Relaxed structures: Fm-3m Cu(111) on P212121 BeO2H2(101)

13 cells of Cu(111) on 2 of BeO2H2(101), with [13-4] along [010]; the film is strained by +4.7% and +0.3% in the plane and −1.6% along its normal. The learned potential PET-MAD placed the film on the substrate, for up to three pairs of terminations. DFT then relaxed up to 6 Å on each side of the interface, with the rest of the substrate held and the rest of the film rigid, and the same atoms of each slab alone.

The interface (Be40Cu78H80O80), relaxed in r2SCAN+rVV10:
278
Lattice="-9.1287 0 0 -4.5644 -8.2491 0 0 0 44.8" pbc="T T F"
H -8.896 -1.583 6.948
H -4.331 -1.583 6.948
O -9.648 -1.256 7.439
O -5.083 -1.256 7.439
H -6.678 -3.311 7.684
H -2.113 -3.311 7.684
H -9.415 -8.075 7.939
H -4.851 -8.075 7.939
O -9.454 -7.238 8.524
O -4.889 -7.238 8.524
H -9.573 -4.405 8.635
H -5.009 -4.405 8.635
O -6.453 -3.255 8.615
O -1.889 -3.255 8.615
O -8.662 -4.707 8.803
O -4.098 -4.707 8.803
Be -10.058 -1.898 8.816
Be -5.494 -1.898 8.816
Be -8.407 -6.216 8.904
Be -3.843 -6.216 8.904
Be -7.779 -3.544 9.535
Be -3.214 -3.544 9.535
H -7.346 -1.025 9.503
H -2.782 -1.025 9.503
Be -10.461 -7.551 9.744
Be -5.897 -7.551 9.744
O -8.753 -2.26 9.728
O -4.188 -2.26 9.728
O -6.407 -0.826 9.663
O -1.843 -0.826 9.663
O -11.749 -6.557 9.826
O -7.185 -6.557 9.826
H -11.599 -5.753 10.362
H -7.035 -5.753 10.362
H -8.848 -2.106 10.684
H -4.283 -2.106 10.684
H -13.206 -7.406 10.952
H -8.642 -7.406 10.952
O -7.305 -4.049 11.009
O -2.74 -4.049 11.009
O -9.586 -7.307 11.139
O -5.022 -7.307 11.139
H -10.928 -4.025 11.255
H -6.364 -4.025 11.255
H -6.522 -1.029 11.444
H -1.957 -1.029 11.444
H -9.448 -5.563 11.707
H -4.884 -5.563 11.707
O -9.541 -4.76 12.252
O -4.977 -4.76 12.252
Be -8.212 -3.847 12.36
Be -3.648 -3.847 12.36
O -6.434 -0.881 12.408
O -1.87 -0.881 12.408
O -8.674 -2.293 12.53
O -4.11 -2.293 12.53
Be -10.045 -7.802 12.626
Be -5.481 -7.802 12.626
H -9.62 -2.056 12.62
H -5.056 -2.056 12.62
H -11.902 -6.915 13.287
H -7.338 -6.915 13.287
Be -7.763 -1.17 13.281
Be -3.199 -1.17 13.281
O -10.956 -6.678 13.378
O -6.392 -6.678 13.378
O -13.28 -8.09 13.499
O -8.716 -8.09 13.499
Be -10.494 -5.124 13.548
Be -5.93 -5.124 13.548
O -7.259 -4.211 13.656
O -2.695 -4.211 13.656
H -7.178 -3.396 14.195
H -2.614 -3.396 14.195
H -13.361 -7.947 14.466
H -8.797 -7.947 14.466
H -8.637 -4.9 14.631
H -4.073 -4.9 14.631
O -7.301 -1.672 14.762
O -2.737 -1.672 14.762
O -9.583 -4.918 14.884
O -5.019 -4.918 14.884
H -6.355 -1.69 15.015
H -1.791 -1.69 15.015
H -11.079 -6.893 15.179
H -6.515 -6.893 15.179
H -9.461 -3.195 15.451
H -4.896 -3.195 15.451
O -9.541 -2.379 15.99
O -4.977 -2.379 15.99
O -10.998 -6.749 16.146
O -6.434 -6.749 16.146
Be -8.212 -1.466 16.097
Be -3.648 -1.466 16.097
O -13.238 -8.161 16.268
O -8.674 -8.161 16.268
H -9.62 -7.924 16.358
H -5.056 -7.924 16.358
Be -10.045 -5.42 16.364
Be -5.481 -5.42 16.364
Be -12.328 -7.038 17.019
Be -7.763 -7.038 17.019
H -7.338 -4.534 17.025
H -2.773 -4.534 17.025
O -10.956 -4.297 17.116
O -6.392 -4.297 17.116
O -8.716 -5.709 17.237
O -4.152 -5.709 17.237
Be -10.494 -2.743 17.286
Be -5.93 -2.743 17.286
O -7.259 -1.83 17.394
O -2.695 -1.83 17.394
H -7.178 -1.014 17.933
H -2.614 -1.014 17.933
H -8.797 -5.566 18.204
H -4.232 -5.566 18.204
H -8.637 -2.519 18.369
H -4.073 -2.519 18.369
O -11.866 -7.54 18.5
O -7.301 -7.54 18.5
O -9.583 -2.537 18.622
O -5.019 -2.537 18.622
H -10.92 -7.558 18.753
H -6.355 -7.558 18.753
H -11.079 -4.512 18.917
H -6.515 -4.512 18.917
H -9.461 -0.814 19.189
H -4.896 -0.814 19.189
O -9.541 -8.247 19.728
O -4.977 -8.247 19.728
Be -12.776 -7.334 19.835
Be -8.212 -7.334 19.835
O -10.998 -4.368 19.884
O -6.434 -4.368 19.884
O -8.674 -5.78 20.006
O -4.11 -5.78 20.006
H -9.62 -5.543 20.096
H -5.056 -5.543 20.096
Be -10.045 -3.039 20.102
Be -5.481 -3.039 20.102
Be -7.763 -4.657 20.757
Be -3.199 -4.657 20.757
H -7.338 -2.153 20.763
H -2.773 -2.153 20.763
O -6.392 -1.916 20.854
O -1.827 -1.916 20.854
O -8.716 -3.328 20.975
O -4.152 -3.328 20.975
Be -5.93 -0.362 21.024
Be -1.366 -0.362 21.024
O -11.824 -7.698 21.132
O -7.259 -7.698 21.132
H -11.729 -6.896 21.68
H -7.175 -6.903 21.687
H -8.798 -3.172 21.935
H -4.244 -3.188 21.939
H -8.627 -0.187 22.114
H -4.084 -0.196 22.143
O -11.864 -5.152 22.244
O -7.303 -5.124 22.261
H -10.921 -5.067 22.439
H -6.35 -5.073 22.427
O -5.028 -0.173 22.378
O -0.443 -0.174 22.356
H -1.99 -2.099 22.582
H -6.596 -2.13 22.712
H -4.737 -6.741 22.986
H -9.273 -6.714 23.101
O -4.886 -5.943 23.534
O -1.926 -1.967 23.548
O -9.418 -5.913 23.644
Be -3.619 -4.936 23.634
Be -8.156 -4.891 23.662
O -4.138 -3.414 23.75
O -6.499 -1.973 23.668
O -8.692 -3.389 23.806
Be -0.959 -0.683 23.813
H -9.642 -3.183 23.856
H -5.081 -3.207 23.882
Be -5.518 -0.68 23.852
O -10.967 -7.754 24.536
O -6.428 -7.779 24.494
Be -6.062 -6.306 24.491
Be -3.213 -2.283 24.48
Be -10.639 -6.264 24.572
Be -7.814 -2.252 24.602
H -7.324 -8.073 24.739
O -4.19 -0.992 24.745
H -11.849 -8.039 24.822
O -7.062 -5.194 24.829
O -8.821 -0.98 24.782
O -11.736 -5.241 24.853
H -2.486 -4.422 25.396
H -7.426 -5.212 25.737
H -4.368 -0.866 25.698
H -8.992 -0.746 25.715
O -2.509 -2.811 25.836
H -1.571 -2.582 25.816
H -6.38 -3.052 25.93
O -7.227 -2.603 26.068
Cu -7.762 -3.903 27.838
Cu -2.818 -2.619 27.831
Cu -7.002 -1.339 27.787
Cu -13.342 -7.689 27.892
Cu -10.863 -7.07 27.865
Cu -8.419 -6.429 27.865
Cu -5.966 -5.794 27.901
Cu -3.512 -5.223 27.902
Cu -10.165 -4.588 27.917
Cu -4.556 -0.68 27.949
Cu -2.092 -0.033 27.896
Cu -5.209 -3.308 27.99
Cu -9.495 -1.917 27.995
Cu -11.854 -8.201 29.839
Cu -9.409 -7.514 29.908
Cu -6.965 -6.889 29.904
Cu -4.5 -6.26 29.91
Cu -11.172 -5.645 29.893
Cu -8.689 -4.976 29.878
Cu -6.264 -4.36 29.903
Cu -3.753 -3.73 29.893
Cu -10.461 -3.104 29.885
Cu -7.986 -2.455 29.878
Cu -5.556 -1.819 29.888
Cu -3.071 -1.213 29.868
Cu -0.64 -0.515 29.924
Cu -7.943 -7.994 31.891
Cu -5.491 -7.337 31.908
Cu -12.152 -6.729 31.885
Cu -9.693 -6.066 31.89
Cu -7.244 -5.436 31.906
Cu -4.779 -4.797 31.898
Cu -2.321 -4.177 31.905
Cu -8.994 -3.53 31.895
Cu -6.537 -2.896 31.903
Cu -4.083 -2.266 31.896
Cu -1.621 -1.638 31.904
Cu -8.292 -0.997 31.894
Cu -5.838 -0.365 31.896
Cu -13.175 -7.789 33.914
Cu -10.717 -7.154 33.914
Cu -8.259 -6.52 33.914
Cu -5.801 -5.885 33.914
Cu -3.344 -5.251 33.914
Cu -10.015 -4.616 33.914
Cu -7.557 -3.982 33.914
Cu -5.099 -3.347 33.914
Cu -2.641 -2.713 33.914
Cu -9.312 -2.078 33.914
Cu -6.855 -1.443 33.914
Cu -4.397 -0.809 33.914
Cu -1.939 -0.174 33.914
Cu -11.74 -8.241 35.915
Cu -9.282 -7.607 35.915
Cu -6.824 -6.972 35.915
Cu -4.366 -6.338 35.915
Cu -11.037 -5.703 35.915
Cu -8.58 -5.069 35.915
Cu -6.122 -4.434 35.915
Cu -3.664 -3.8 35.915
Cu -10.335 -3.165 35.915
Cu -7.877 -2.53 35.915
Cu -5.42 -1.896 35.915
Cu -2.962 -1.261 35.915
Cu -0.504 -0.627 35.915
Cu -7.853 -8.059 37.9
Cu -5.396 -7.425 37.9
Cu -12.067 -6.79 37.9
Cu -9.609 -6.156 37.9
Cu -7.151 -5.521 37.9
Cu -4.693 -4.887 37.9
Cu -11.365 -4.252 37.9
Cu -8.907 -3.618 37.9
Cu -6.449 -2.983 37.9
Cu -3.991 -2.349 37.9
Cu -1.534 -1.714 37.9
Cu -8.204 -1.079 37.9
Cu -5.747 -0.445 37.9

The strained slab of Fm-3m Cu(111) alone (Cu78), relaxed in r2SCAN+rVV10:
78
Lattice="-9.1287 0 0 -4.5644 -8.2491 0 0 0 23.04" pbc="T T F"
Cu -13.29 -7.7 6.534
Cu -10.833 -7.066 6.533
Cu -8.377 -6.431 6.534
Cu -5.919 -5.796 6.534
Cu -3.461 -5.164 6.533
Cu -10.133 -4.528 6.533
Cu -7.674 -3.892 6.534
Cu -5.217 -3.26 6.531
Cu -2.758 -2.625 6.533
Cu -9.43 -1.986 6.533
Cu -6.97 -1.356 6.531
Cu -4.513 -0.719 6.532
Cu -2.056 -0.084 6.534
Cu -11.852 -8.16 8.523
Cu -9.394 -7.525 8.523
Cu -6.938 -6.889 8.523
Cu -4.48 -6.255 8.523
Cu -11.15 -5.622 8.523
Cu -8.693 -4.986 8.523
Cu -6.233 -4.35 8.524
Cu -3.776 -3.718 8.522
Cu -10.445 -3.083 8.521
Cu -7.99 -2.446 8.523
Cu -5.53 -1.814 8.521
Cu -3.073 -1.18 8.522
Cu -0.618 -0.541 8.524
Cu -7.952 -7.987 10.523
Cu -5.495 -7.348 10.524
Cu -12.165 -6.716 10.523
Cu -9.707 -6.081 10.523
Cu -7.248 -5.445 10.524
Cu -4.79 -4.81 10.523
Cu -2.333 -4.177 10.523
Cu -9.004 -3.541 10.524
Cu -6.547 -2.907 10.524
Cu -4.089 -2.274 10.523
Cu -1.631 -1.64 10.523
Cu -8.303 -1.003 10.524
Cu -5.845 -0.37 10.523
Cu -13.181 -7.808 12.524
Cu -10.723 -7.174 12.524
Cu -8.265 -6.539 12.524
Cu -5.808 -5.905 12.524
Cu -3.35 -5.27 12.524
Cu -10.021 -4.636 12.524
Cu -7.563 -4.001 12.524
Cu -5.106 -3.366 12.524
Cu -2.648 -2.732 12.524
Cu -9.319 -2.097 12.524
Cu -6.861 -1.463 12.524
Cu -4.403 -0.828 12.524
Cu -1.945 -0.194 12.524
Cu -9.288 -7.626 14.524
Cu -6.83 -6.992 14.524
Cu -4.373 -6.357 14.524
Cu -11.044 -5.723 14.524
Cu -8.586 -5.088 14.524
Cu -6.128 -4.453 14.524
Cu -3.67 -3.819 14.524
Cu -10.341 -3.184 14.524
Cu -7.884 -2.55 14.524
Cu -5.426 -1.915 14.524
Cu -2.968 -1.281 14.524
Cu -0.51 -0.646 14.524
Cu -7.181 -0.012 14.524
Cu -7.86 -8.079 16.509
Cu -5.402 -7.444 16.509
Cu -12.073 -6.81 16.509
Cu -9.615 -6.175 16.509
Cu -7.157 -5.541 16.509
Cu -4.7 -4.906 16.509
Cu -11.371 -4.272 16.509
Cu -8.913 -3.637 16.509
Cu -6.455 -3.002 16.509
Cu -3.998 -2.368 16.509
Cu -1.54 -1.733 16.509
Cu -8.211 -1.099 16.509
Cu -5.753 -0.464 16.509
